Relaxed point defects in MgCd2Te3 (Cc)

Each is one defect in a periodic cell, named by the atoms that it adds and removes. Nearby atoms may have rearranged, and its site needn't be the most stable one. Unless it was free, the lattice is the bulk crystal's, which may come from another functional.

One Te vacancy (Cd20Mg10Te29), relaxed in r2SCANh:
59
Lattice="-10.6166 0 7.5069 0 13.8176 0 -9.3192 -6.9088 -7.5607" pbc="T T T"
Te -10.599 -3.482 -6.621
Te -10.628 5.723 -6.581
Cd -6.479 7.77 -4.616
Cd -14.626 -5.871 -3.751
Mg -6.661 -1.241 -3.751
Mg -14.598 -1.138 -3.827
Cd -10.649 1.142 -3.798
Cd -6.688 3.372 -3.789
Mg -10.596 5.745 -3.761
Cd -10.528 -3.502 -3.749
Cd -14.705 3.584 -3.673
Te -7.797 -3.693 -3.086
Te -7.937 5.767 -2.954
Te -11.963 -1.205 -2.86
Te -11.973 3.484 -2.862
Te -4.013 -1.167 -2.826
Te -7.984 1.044 -2.809
Te -15.92 1.132 -2.836
Te -3.979 3.464 -2.839
Te -11.94 8.018 -2.829
Te -4.094 8.015 -2.848
Te -16.05 5.84 -2.527
Cd -15.682 -3.029 -0.183
Mg -0.363 1.1 -0.167
Cd -7.894 10.28 -0.233
Cd -19.858 3.403 -0.063
Cd -7.932 5.759 -0.127
Cd -4.006 -1.177 0.011
Cd -11.865 -1.146 -0.019
Mg -7.983 1.125 -0.016
Mg -15.945 1.235 -0.043
Cd -3.985 3.443 -0.01
Cd -12.022 3.521 -0.023
Mg -11.966 7.981 -0.035
Mg -4.034 8.078 -0.039
Cd -16.283 6.343 0.534
Te -13.202 -3.498 0.945
Te -9.196 -1.219 0.909
Te -17.286 -1.065 0.941
Te -13.301 1.137 0.888
Te -9.299 3.445 0.853
Te -17.218 3.528 0.899
Te -5.294 5.773 0.946
Te -9.311 8.05 0.851
Te -1.384 8.056 0.918
Te -5.349 1.143 0.968
Te -13.386 5.811 0.954
Te -5.329 10.348 1.006
Mg -9.199 -1.191 3.73
Cd -13.279 1.146 3.716
Cd -9.299 3.497 3.676
Mg -13.297 5.79 3.737
Cd -9.242 8.074 3.684
Cd -13.295 10.293 3.809
Te -10.561 1.114 4.632
Te -6.618 3.463 4.649
Te -10.644 5.778 4.64
Te -10.587 10.377 4.662
Cd -10.624 5.776 7.452
